Relaxed structures: amorphous SiO2/HfO2 with an oxide layer of 50% Ag and 50% W

Each slab has the added oxide between SiO2 below and HfO2 above. Learned potentials melted, quenched and relaxed it. DFT then relaxed only its middle, for up to 12 steps.

A slab (Ag4Hf24O110Si24W4), relaxed in r2SCAN:
166
Lattice="10.5 0 0 0 10.5 0 0 0 29" pbc="T T F"
O 3.696 0.195 5.02
O 1.957 2.213 5.058
O 0.95 10.071 5.107
O 6.264 9.827 5.22
O 7.103 7.134 5.393
O 8.821 9.131 5.403
Si 2.177 0.62 5.48
O 6.562 4.452 5.488
O 9.173 5.46 5.484
O 1.336 4.87 5.574
O 0.394 7.495 5.735
O 3.919 3.954 5.832
Si 7.304 8.705 5.848
Si 5.102 0.3 5.876
Si 2.313 3.588 5.924
Si 7.601 5.665 5.93
Si 10.387 9.056 5.891
O 5.554 1.892 5.996
Si 0.138 5.901 6.085
Si 5.445 3.518 6.29
O 2.238 0.575 7.088
O 10.259 9.547 7.434
O 4.855 10.169 7.361
O 2.057 3.175 7.471
O 6.982 8.707 7.462
O 7.612 5.646 7.553
O 0.058 5.784 7.699
O 5.776 3.847 7.88
Si 1.889 1.726 8.156
Si 5.565 8.991 8.226
O 4.657 7.613 8.266
O 3.635 5.337 8.403
O 0.335 1.472 8.552
Si 6.919 4.729 8.684
O 1.833 7.36 8.744
Si 10.296 10.442 8.762
Si 3.339 6.878 8.859
Si 0.455 6.449 9.114
O 8.807 0.031 9.41
O 2.801 1.666 9.487
O 7.936 3.851 9.582
Si 4.449 5.106 9.814
O 6.016 5.527 9.77
O 9.862 7.299 9.844
O 5.824 9.343 9.758
O 0.834 9.893 9.912
O 0.962 5.15 9.998
O 5.249 1.329 10.303
O 4.179 3.723 10.49
O 3.7 6.445 10.473
Si 3.897 2.147 10.562
Si 8.617 0.443 10.974
Si 5.659 10.396 10.981
O 9.009 1.994 11.135
Si 8.289 3.454 11.141
Ag 8.311 7.388 11.233
O 7.16 0.151 11.549
Si 0.567 4.62 11.456
Si 0.652 9.831 11.514
O 1.191 3.165 11.741
O 9.453 4.51 11.663
Ag 4.059 8.032 11.882
O 9.577 9.976 11.858
O 1.184 8.384 12.016
O 3.46 1.978 12.114
O 7.04 3.434 12.143
O 4.736 9.982 12.183
O 1.347 0.543 12.33
O 1.223 5.694 12.515
Si 1.926 2.022 12.618
O 6.799 7.586 12.805
Si 0.956 7.177 13.055
Ag 5.958 1.766 13.244
O 10.042 7.208 13.817
O 1.874 2.466 14.168
Ag 7.622 3.769 14.23
O 2.02 7.583 14.283
W 6.524 7.195 14.469
O 5.146 5.973 14.622
O 8.459 1.065 14.767
O 5.044 0.629 14.9
O 7.859 5.998 14.856
O 0.05 9.746 14.918
O 4.83 8.356 15.055
O 2.492 9.931 15.189
Si 1.343 8.747 15.287
O 0.354 4.821 15.634
Hf 9.756 6.437 15.632
O 7.345 8.41 15.599
W 9.56 0.459 15.921
Hf 1.541 3.318 15.885
W 4.23 9.979 15.891
O 3.401 4.19 16.144
Hf 3.901 6.553 16.151
O 0.43 1.569 16.305
O 0.621 7.803 16.387
O 8.17 3.85 16.521
O 3.187 8.349 16.901
O 3.562 0.85 17.204
O 5.527 6.834 17.324
O 5.559 9.589 17.288
O 8.988 9.721 17.271
O 8.649 1.619 17.443
O 8.769 6.842 17.399
O 5.814 4.234 17.598
O 5.938 1.834 17.666
Hf 4.165 3.007 17.695
O 2.417 6.131 17.671
Hf 7.276 8.367 17.663
W 7.395 3.126 17.903
O 2.094 2.954 17.998
O 1.056 9.75 18.528
Hf 2.298 8.149 18.655
O 0.048 4.49 18.763
Hf 2.106 0.867 18.94
Hf 5.334 0.233 19.01
Hf 9.038 0.492 19.072
Hf 5.541 5.755 19.059
Hf 9.25 5.878 19.093
O 3.94 4.411 19.209
O 7.649 4.489 19.165
Hf 1.94 4.98 19.163
O 7.255 9.813 19.159
O 3.577 9.741 19.281
O 3.986 1.804 19.54
O 0.563 6.983 19.522
O 7.257 7.074 19.453
O 0.271 1.572 19.563
O 7.619 1.923 19.568
O 3.924 7.055 19.584
O 2.129 0.586 21.17
O 5.633 0.586 21.17
O 9.132 0.585 21.171
O 2.136 5.836 21.17
O 5.638 5.836 21.166
O 9.134 5.835 21.169
O 2.137 3.113 21.37
O 5.639 3.114 21.367
O 9.137 3.114 21.368
O 2.136 8.365 21.364
O 5.635 8.364 21.361
O 9.136 8.363 21.364
Hf 3.885 7.252 21.649
Hf 7.386 7.251 21.649
Hf 0.386 2.002 21.655
Hf 3.889 2.003 21.654
Hf 7.386 2.001 21.656
Hf 0.386 7.252 21.651
Hf 2.138 4.587 22.756
Hf 5.639 4.591 22.754
Hf 9.136 4.587 22.756
Hf 2.135 9.839 22.754
Hf 5.634 9.836 22.753
Hf 9.134 9.838 22.754
O 0.383 0.633 23.128
O 3.883 0.634 23.126
O 7.384 0.634 23.131
O 0.387 5.883 23.125
O 3.889 5.884 23.123
O 7.386 5.887 23.127
O 0.386 3.441 23.184
O 3.89 3.444 23.181
O 7.387 3.444 23.181
O 0.385 8.692 23.176
O 3.886 8.692 23.177
O 7.383 8.693 23.173

A slab (Ag4Hf24O110Si24W4), relaxed in r2SCAN:
166
Lattice="10.5 0 0 0 10.5 0 0 0 30" pbc="T T F"
O 8.274 3.358 5.281
O 6.327 1.685 5.363
O 5.627 4.313 5.597
O 10.084 5.055 5.691
O 4.597 10.316 5.723
O 1.891 0.118 5.822
Si 6.782 3.162 5.853
O 0.167 2.249 5.996
Si 9.652 3.538 6.137
O 1.067 7.062 6.143
O 9.786 10.264 6.122
O 9.02 7.674 6.163
O 7.184 9.766 6.225
Si 5.993 0.391 6.29
O 3.303 5.57 6.438
O 3.271 8.268 6.362
Si 3.222 9.884 6.443
Si 0.534 0.724 6.525
Si 10.114 6.482 6.501
Si 8.67 9.215 6.653
Si 4.653 4.762 6.862
Si 2.508 6.942 6.855
O 6.888 3.154 7.481
O 4.352 3.371 7.699
O 9.363 3.619 7.721
O 5.704 0.952 7.814
O 5.41 5.811 7.828
O 3.261 10.345 7.995
O 9.987 6.098 8.093
O 0.81 0.624 8.155
Si 5.638 2.513 8.287
O 8.748 9.251 8.275
O 2.224 7.022 8.447
Si 9.175 4.836 8.759
O 6.569 7.898 8.773
Si 2.168 0.381 9.044
O 7.698 5.417 9.023
Si 6.348 6.304 9.028
Si 7.644 8.924 9.447
O 2.648 1.868 9.469
O 2.429 4.483 9.534
Si 1.527 5.841 9.56
O 5.922 2.838 9.81
O 10.361 4.874 9.937
O 6.928 10.259 10.056
O 5.509 6.152 10.38
O 2.069 9.997 10.397
Si 2.58 3.125 10.452
O 8.225 8.119 10.75
O 1.633 6.573 10.947
O 4.548 10.205 11.237
Si 5.521 2.946 11.378
O 3.907 3.064 11.391
Si 6.12 0.018 11.466
O 1.375 2.971 11.518
Si 3.074 9.671 11.652
Ag 9.586 5.51 11.887
O 6.165 1.572 11.973
Si 5.515 5.866 11.976
O 6.059 4.303 12.075
O 3.134 8.174 12.096
Si 7.7 8.137 12.319
Si 2.39 6.676 12.446
O 6.811 9.493 12.522
O 4.043 6.048 12.587
O 6.714 6.838 12.593
O 2.579 0.064 12.987
Si 1.26 3.662 12.987
O 1.866 5.116 13.01
O 9.028 8.151 13.218
O 10.211 3.482 13.417
O 1.19 7.43 13.362
O 2.106 2.728 14.078
O 9.631 5.856 14.095
Si 10.236 7.377 14.073
W 2.889 1.128 14.456
O 4.561 1.369 14.564
O 7.342 4.391 14.596
W 9.033 4.039 14.865
Ag 6.111 6.009 15.295
O 8.947 2.3 15.391
O 10.389 8.093 15.489
O 2.356 0.503 16.039
O 5.713 7.927 16.162
O 7.067 10.351 16.192
O 9.494 4.668 16.442
O 4.134 4.002 16.521
O 6.623 2.44 16.887
O 10.089 0.132 17.025
Hf 8.407 1.264 17.095
O 8.217 7.836 17.195
W 6.782 8.885 17.192
Ag 3.032 5.803 17.363
O 1.072 2.684 17.468
Hf 10.29 8.101 17.45
O 0.563 6.333 17.64
W 5.255 3.243 17.675
Hf 1.242 0.794 17.866
Hf 0.225 4.388 18.136
O 1.325 9.151 18.297
O 8.982 2.792 18.396
O 7.956 10.28 18.536
O 4.519 2.053 18.731
O 5.922 4.567 18.727
O 5.778 8.757 18.76
O 2.866 7.114 19.232
O 1.884 4.511 19.285
O 9.462 8.113 19.533
O 2.442 0.513 19.694
O 10.398 1.046 19.73
O 9.6 4.929 19.805
Hf 2.101 8.659 20.085
Hf 8.927 10.089 20.274
Hf 9.086 2.831 20.394
Ag 5.63 1.202 20.626
Hf 2.642 5.626 20.634
Hf 5.739 8.134 20.634
Hf 5.894 4.934 20.722
O 7.233 6.559 20.699
O 7.942 1.28 20.756
O 4.624 6.475 20.763
Hf 9.361 6.584 20.802
O 0.959 6.91 20.973
Hf 1.382 1.127 21.149
O 3.949 9.037 21.146
O 7.512 3.849 21.246
O 4.063 4.053 21.214
O 0.554 9.638 21.234
O 0.479 2.984 21.279
O 7.44 9.104 21.251
O 2.265 0.018 22.837
O 5.766 0.021 22.839
O 9.256 0.022 22.838
O 2.265 5.269 22.842
O 5.766 5.273 22.843
O 9.257 5.273 22.844
O 2.268 2.743 23.033
O 5.77 2.745 23.038
O 9.268 2.746 23.036
O 2.267 7.992 23.035
O 5.768 7.994 23.039
O 9.266 7.995 23.036
Hf 0.518 3.858 23.324
Hf 4.018 3.858 23.324
Hf 7.517 3.863 23.327
Hf 0.518 9.106 23.32
Hf 4.019 9.107 23.321
Hf 7.517 9.112 23.324
Hf 2.268 1.27 24.42
Hf 5.769 1.272 24.424
Hf 9.267 1.273 24.422
Hf 2.268 6.521 24.424
Hf 5.769 6.522 24.428
Hf 9.266 6.523 24.427
O 0.519 2.418 24.849
O 4.017 2.417 24.85
O 0.516 5.227 24.795
O 4.018 5.227 24.797
O 7.515 5.229 24.806
O 0.518 7.669 24.85
O 0.515 10.477 24.79
O 4.017 10.476 24.792
O 7.516 10.478 24.8
O 7.519 2.42 24.851
O 4.017 7.669 24.852
O 7.519 7.671 24.853

A slab (Ag4Hf24O110Si24W4), relaxed in r2SCAN:
166
Lattice="10.5 0 0 0 10.5 0 0 0 30" pbc="T T F"
O 10.432 10.447 5.267
O 2.629 0.649 5.368
O 0.204 5.222 5.365
O 7.85 9.579 5.39
O 0.784 2.546 5.545
O 2.8 4.302 5.484
O 5.471 4.987 5.596
O 8.093 5.905 5.556
O 6.049 7.687 5.749
O 9.876 7.841 5.718
Si 1.084 0.961 5.848
O 5.212 10.276 5.764
Si 1.238 4.073 5.946
Si 9.383 9.387 5.96
O 4.524 2.376 6.08
Si 6.55 6.152 6.063
Si 9.622 6.257 6.065
Si 6.425 9.243 6.148
Si 4.026 0.804 6.236
Si 4.257 4.004 6.18
O 1.032 0.646 7.436
O 1.184 4.244 7.558
O 9.28 9.691 7.565
O 4.113 4.438 7.737
O 6.723 6.075 7.657
O 9.85 6.064 7.684
O 3.598 0.367 7.77
O 6.734 9.429 7.75
Si 8.024 10.09 8.514
Si 2.177 0.593 8.558
O 7.815 1.216 8.604
Si 0.467 5.274 8.578
O 7.846 3.986 8.765
O 5.628 2.714 8.883
O 1.459 6.617 8.956
Si 7.07 5.407 9.053
Si 4.657 3.968 9.188
O 1.887 9.513 9.179
Si 7.213 2.559 9.283
O 2.14 1.678 9.679
Si 2.057 7.97 9.7
O 5.621 5.119 9.768
O 0.075 4.503 9.897
O 3.656 7.745 9.997
O 8.094 9.515 9.983
O 7.808 6.33 10.155
O 3.598 3.65 10.384
O 7.408 2.642 10.914
Ag 9.784 8.59 10.884
Si 2.688 2.43 10.997
O 1.358 7.905 11.215
Si 0.354 4.252 11.472
Si 4.264 7.878 11.505
O 5.777 7.342 11.605
O 1.364 3.015 11.686
Si 7.197 6.542 11.674
Ag 7.325 10.253 11.806
O 3.539 1.473 11.975
O 4.047 9.398 12.032
O 9.408 4.017 12.089
Si 7.855 3.606 12.171
O 1.096 5.484 12.153
O 6.968 4.993 12.254
O 3.359 6.849 12.426
Si 1.707 6.926 12.509
O 8.251 7.367 12.533
O 1.589 10.407 12.619
Si 3.209 0.081 12.815
Ag 4.42 4.826 12.951
O 9.781 9.219 13.313
O 9.846 1.249 13.38
O 7.688 2.769 13.521
Si 0.301 10.445 13.602
O 7.388 0.194 13.89
O 1.171 7.416 13.897
Si 8.393 1.437 14.138
O 3.578 0.051 14.369
W 8.369 8.292 14.367
O 1.865 2.497 14.519
O 5.211 3.546 14.647
O 6.672 7.992 14.55
O 2.745 5.253 14.766
O 9.26 6.958 15.143
O 0.833 10.364 15.156
W 1.813 3.934 15.466
O 0.124 4.665 15.641
O 8.815 1.694 15.71
Ag 5.976 10.146 15.657
Hf 0.763 7.016 15.843
O 8.637 9.437 15.787
W 5.908 4.476 15.945
O 7.697 4.485 15.89
O 5.129 6.085 15.98
O 2.501 8.146 16.044
Hf 2.845 10.149 16.235
Hf 10.033 10.484 16.793
Hf 9.308 3.439 16.895
O 3.635 1.465 16.99
O 4.479 9.235 17.15
O 2.275 3.623 17.164
Hf 3.848 7.098 17.299
O 0.014 8.264 17.272
O 1.778 6.232 17.445
O 5.416 3.745 17.506
O 10.475 1.956 17.59
O 1.393 10.357 17.738
O 6.148 1.098 17.777
O 7.991 3.226 18.316
W 4.53 1.769 18.509
O 10.188 4.556 18.498
O 5.571 7.277 18.482
O 9.093 0.13 18.64
O 3.757 5.542 18.784
Hf 1.918 4.596 18.934
Hf 1.171 8.077 18.964
O 3.099 8.188 18.964
Hf 7.476 1.248 19.277
Hf 5.018 8.899 19.321
O 4.031 0.362 19.432
O 3.665 3.178 19.372
Hf 0.25 1.093 19.523
Hf 5.379 4.605 19.554
O 6.008 2.632 19.835
O 1.242 2.794 20.015
Hf 8.847 4.188 19.974
O 1.252 6.284 19.98
O 6.674 9.997 20.029
O 7.201 5.472 20.061
O 0.941 9.711 20.118
O 8.983 2.198 20.339
O 5.11 8.175 21.349
O 10.284 4.572 21.556
O 5.085 4.876 21.564
O 0.046 0.919 21.756
O 5.276 1.025 21.832
O 2.541 4.528 21.834
O 10.47 7.878 21.785
O 2.464 7.99 21.775
O 2.481 0.872 21.92
Hf 1.641 2.736 22.062
O 7.736 4.229 22.124
Hf 1.434 6.191 22.081
Hf 1.353 9.687 22.145
Hf 6.468 9.685 22.068
Hf 6.677 6.055 22.251
O 7.712 8.081 22.295
O 7.787 0.597 22.72
Hf 6.588 2.534 23.21
Hf 3.951 7.963 23.189
Hf 9.315 4.415 23.308
Hf 4.071 4.664 23.343
Hf 9.373 7.756 23.346
Hf 4.003 0.777 23.442
Hf 9.548 1.077 23.441
O 3.227 2.741 23.512
O 0.311 2.74 23.588
O 0.121 6.167 23.65
O 5.299 6.493 23.625
O 5.246 9.5 23.638
O 2.808 6.281 23.679
O 8.181 6.107 23.769
O 2.696 9.624 23.751
O 10.219 9.651 23.794
O 5.759 4.02 24.13
O 8.399 2.687 24.15
O 5.529 1.467 24.45

A slab (Ag4Hf24O110Si24W4), relaxed in r2SCAN:
166
Lattice="10.5 0 0 0 10.5 0 0 0 30" pbc="T T F"
O 8.019 7.15 5.388
O 6.321 9.27 5.494
O 5.318 6.712 5.64
O 8.17 0.663 5.844
O 4.869 4.063 5.781
O 5.598 1.404 6.016
O 0.346 6.641 6.036
Si 6.573 7.713 5.966
O 3.066 2.214 6.194
Si 6.651 0.181 6.28
O 2.818 5.676 6.287
O 0.367 1.914 6.432
Si 4.449 5.534 6.381
Si 9.285 6.987 6.427
Si 4.62 2.615 6.513
O 8.524 3.012 6.613
Si 9.27 1.555 6.709
O 1.88 10.378 6.759
Si 1.857 1.486 6.991
Si 1.638 6.504 7.037
O 9.398 8.479 7.079
O 8.886 5.684 7.309
O 2.342 7.92 7.357
O 6.735 7.722 7.586
Si 8.494 4.187 7.726
O 6.513 10.289 7.879
O 9.37 0.597 8.032
O 4.791 5.529 7.976
Si 1.972 9.331 7.992
O 4.869 2.918 8.115
Si 9.541 9.507 8.335
O 7.057 4.287 8.426
O 1.124 5.967 8.504
O 2.27 1.735 8.579
Si 6.81 8.898 8.696
O 9.59 3.572 8.754
Si 5.484 4.293 8.771
O 0.569 9.319 8.829
O 3.149 9.835 8.984
O 8.338 9.032 9.323
Si 2.565 0.666 9.781
O 5.859 8.796 9.999
Si 1.14 6.185 10.112
Si 9.849 3.881 10.304
O 5.396 4.33 10.384
O 10.228 5.435 10.561
O 1.301 7.65 10.608
O 2.448 5.384 10.746
O 1.228 0.364 10.754
O 0.555 3.056 11.02
O 8.492 3.36 11.019
O 3.42 1.018 11.146
Ag 10.411 8.919 11.42
Si 5.817 8.988 11.606
Si 5.493 4.085 11.993
Si 2.118 0.599 12.129
O 6.117 10.483 12.143
O 7.02 8.002 12.201
O 4.455 8.418 12.205
O 5.23 2.521 12.339
Si 2.78 5.461 12.323
Si 0.731 3.18 12.636
Si 8.21 3.305 12.611
O 4.303 4.99 12.628
O 6.961 4.4 12.706
Si 6.077 1.337 13.05
O 1.487 1.784 13.048
O 1.661 4.466 13.01
O 2.325 9.724 12.956
O 9.301 9.713 13.024
O 2.536 6.91 13.065
O 7.605 1.902 13.157
O 9.723 3.448 13.28
W 8.449 8.224 13.344
Si 3.251 8.388 13.296
O 9.494 6.852 13.401
O 5.44 0.996 14.507
Ag 0.853 6.072 14.798
O 3.659 8.509 14.828
O 7.916 8.46 15.081
O 1.859 3.794 15.511
O 5.125 3.244 16.174
Ag 1.861 8.721 16.215
W 5.254 1.544 16.335
O 10.387 7.158 16.485
Ag 4.589 7.761 16.555
O 10.016 9.713 16.703
W 8.774 8.336 16.809
O 3.664 0.804 16.899
O 6.906 1.055 16.88
O 0.641 1.622 16.967
W 1.282 3.259 17.041
O 8.009 6.674 17.299
O 10.471 4.406 17.445
O 7.59 9.253 17.75
Hf 0.002 6.266 18.34
O 2.511 3.74 18.376
O 7.956 3.711 18.416
O 5.222 6.915 18.407
O 1.98 6.572 18.528
O 2.019 9.4 18.539
O 5.27 1.681 18.573
O 9.718 8.281 18.648
Hf 0.144 10.474 18.614
O 5.303 4.412 18.782
Hf 7.085 5.496 18.777
O 5.24 9.694 18.787
Hf 6.987 0.422 18.913
Hf 3.546 0.385 19.036
Hf 3.712 5.657 19.048
O 9.051 1.1 19.106
O 1.558 1.295 19.32
O 8.972 5.829 19.565
Hf 8.676 3.014 20.064
Hf 5.404 2.992 20.215
Hf 1.895 8.184 20.232
Hf 5.398 8.257 20.172
Hf 2 2.953 20.32
O 6.969 6.98 20.289
Hf 8.883 7.739 20.438
O 3.723 1.804 20.52
O 7.014 1.773 20.461
O 0.132 3.68 20.459
O 0.338 6.952 20.498
O 3.678 7.065 20.469
O 7.215 9.496 20.563
O 0.206 9.613 20.598
O 7.077 4.318 20.727
O 3.539 4.385 20.683
O 3.559 9.594 20.694
O 1.879 3.186 22.347
O 5.374 3.187 22.349
O 8.884 3.189 22.349
O 1.874 8.437 22.342
O 5.384 8.438 22.343
O 8.879 8.439 22.342
O 1.883 0.465 22.53
O 5.377 0.466 22.535
O 8.88 0.465 22.535
O 1.88 5.711 22.54
O 5.379 5.713 22.537
O 8.877 5.714 22.538
Hf 0.128 4.595 22.832
Hf 3.629 4.594 22.832
Hf 7.128 4.598 22.829
Hf 0.131 9.846 22.822
Hf 3.629 9.848 22.821
Hf 7.129 9.848 22.823
Hf 1.882 1.93 23.928
Hf 5.378 1.93 23.93
Hf 8.882 1.93 23.928
Hf 1.879 7.181 23.926
Hf 5.38 7.182 23.926
Hf 8.879 7.185 23.927
O 0.133 0.781 24.349
O 0.134 3.223 24.306
O 3.625 3.221 24.306
O 7.129 3.224 24.3
O 0.128 8.475 24.297
O 3.627 8.471 24.289
O 7.131 8.477 24.298
O 3.629 0.777 24.355
O 7.129 0.784 24.351
O 0.127 6.033 24.355
O 3.631 6.031 24.358
O 7.128 6.034 24.355

A slab (Ag4Hf24O110Si24W4), relaxed in r2SCAN:
166
Lattice="10.5 0 0 0 10.5 0 0 0 30" pbc="T T F"
O 5.676 0.878 5.318
O 5.989 3.707 5.45
O 4.788 8.552 5.534
O 7.83 5.786 5.726
O 5.156 6.067 6.081
Si 5.198 10.013 6.137
Si 5.959 2.256 6.2
Si 6.423 5.077 6.226
O -0.001 6.681 6.173
O 2.629 6.923 6.213
Si 4.192 7.309 6.44
O 2.158 2.069 6.595
O 1.403 4.589 6.59
Si 8.938 6.659 6.58
O 8.448 8.192 6.573
O 8.978 0.225 6.808
O 7.445 2.252 6.824
O 3.774 10.405 6.806
Si 1.363 6.176 6.913
O 10.113 2.678 7.116
O 6.44 9.789 7.158
O 4.737 2.256 7.3
Si 1.163 3.161 7.276
Si 3.377 1.341 7.39
Si 8.837 1.728 7.421
Si 8.029 9.513 7.366
O 6.666 4.734 7.82
O 4.245 7.67 8.038
O 8.926 6.031 8.091
O 1.363 6.406 8.541
O 6.693 7.176 8.661
O 1.645 3.34 8.832
Si 7.486 5.762 8.774
O 2.813 1.052 8.887
O 8.643 1.626 9.028
O 8.263 9.516 8.977
Si 5.213 7.354 9.278
Si 2.343 2.285 9.833
Si 8.355 0.294 9.962
O 4.811 6.035 10.133
Si 1.093 6.578 10.134
O 7.748 5.286 10.29
O 5.187 8.625 10.273
O 3.689 2.84 10.536
O 0.612 8.095 10.534
O 10.376 5.605 10.606
O 7.003 0.736 10.738
O 1.225 2.065 10.988
O 2.389 6.147 11.037
O 9.438 10.179 11.025
Si 8.914 5.93 11.225
O 8.696 7.537 11.315
Si 3.941 6.012 11.513
Si 9.88 8.663 11.493
Si 4.656 8.937 11.781
O 3.407 9.895 11.839
Si 4.11 2.976 12.087
Si 6.446 0.746 12.258
O 4.275 4.608 12.308
O 5.392 2.022 12.447
O 4.365 7.366 12.383
Si 1.174 2.459 12.555
O 5.845 9.768 12.578
O 8.802 5.243 12.68
Ag 1.726 9.478 12.858
O 2.775 2.514 12.977
O 0.124 1.356 13.149
O 0.552 3.894 13.054
O 10.257 8.736 13.061
O 7.785 0.896 13.184
Si 9.629 4.362 13.729
Si 9.145 1.443 13.835
O 8.853 3.003 14.122
Ag 3.299 7.932 14.661
Ag 0.376 7.973 14.969
Ag 2.774 3.669 15.124
O 9.695 5.212 15.124
O 2.495 5.792 15.105
O 9.398 0.608 15.23
O 2.071 1.644 15.673
O 6.985 5.637 15.997
O 3.503 9.789 16.143
O 6.861 0.911 16.361
W 8.389 0.293 16.737
O 4.413 6.56 16.721
W 2.474 0.487 16.916
O 4.93 3.846 16.895
O 8.373 3.491 17.015
W 9.467 4.923 16.99
Hf 2.356 5.909 17.002
O 1.071 7.462 16.983
O 8.151 9.053 17.01
O 0.734 4.627 17.132
W 5.743 5.436 17.159
O 0.913 10.198 17.372
O 8.949 6.452 17.776
O 8.964 1.108 18.285
O 3.165 1.618 18.267
O 6.142 6.895 18.622
O 3.096 4.58 18.665
Hf 1.172 8.443 18.732
O 6.358 4.425 18.818
O 2.879 7.127 18.816
O 6.223 1.892 18.916
O 9.585 4.202 18.946
O 6.215 9.471 18.917
O 2.927 9.628 18.861
Hf 4.495 3.015 19.03
Hf 7.914 8.227 19.002
Hf 7.982 2.918 19.143
O 9.752 9.049 19.11
Hf 4.534 8.272 19.281
O 0.772 6.74 19.933
O 0.887 1.392 20.19
Hf 2.698 5.612 20.336
Hf 9.793 0.219 20.363
Hf 6.238 0.42 20.394
Hf 2.628 0.477 20.405
Hf 9.848 5.464 20.435
O 8.094 6.717 20.373
O 4.373 1.551 20.541
Hf 6.297 5.652 20.458
O 8.125 1.482 20.599
O 4.561 6.794 20.664
O 4.543 4.226 20.776
O 1.116 9.446 20.826
O 7.906 9.444 20.791
O 7.9 4.177 20.863
O 1.081 4.414 20.917
O 4.548 9.502 20.877
O 2.765 0.132 22.498
O 6.265 0.136 22.499
O 9.758 0.137 22.5
O 2.766 5.382 22.498
O 6.264 5.385 22.497
O 9.757 5.386 22.498
O 2.77 2.856 22.69
O 6.27 2.859 22.695
O 9.769 2.86 22.695
O 2.771 8.107 22.691
O 6.271 8.109 22.696
O 9.768 8.111 22.695
Hf 1.02 3.973 22.982
Hf 4.52 3.974 22.982
Hf 8.018 3.976 22.985
Hf 1.02 9.223 22.983
Hf 4.521 9.223 22.983
Hf 8.018 9.226 22.987
Hf 2.77 1.387 24.082
Hf 6.27 1.388 24.085
Hf 9.769 1.39 24.084
Hf 2.77 6.636 24.081
Hf 6.27 6.636 24.084
Hf 9.769 6.639 24.083
O 1.016 0.094 24.452
O 4.52 0.093 24.455
O 8.015 0.097 24.459
O 1.022 2.535 24.509
O 4.518 2.535 24.509
O 8.021 2.538 24.511
O 1.016 5.344 24.45
O 4.519 5.343 24.454
O 8.015 5.346 24.457
O 1.022 7.784 24.508
O 4.519 7.785 24.509
O 8.021 7.788 24.511
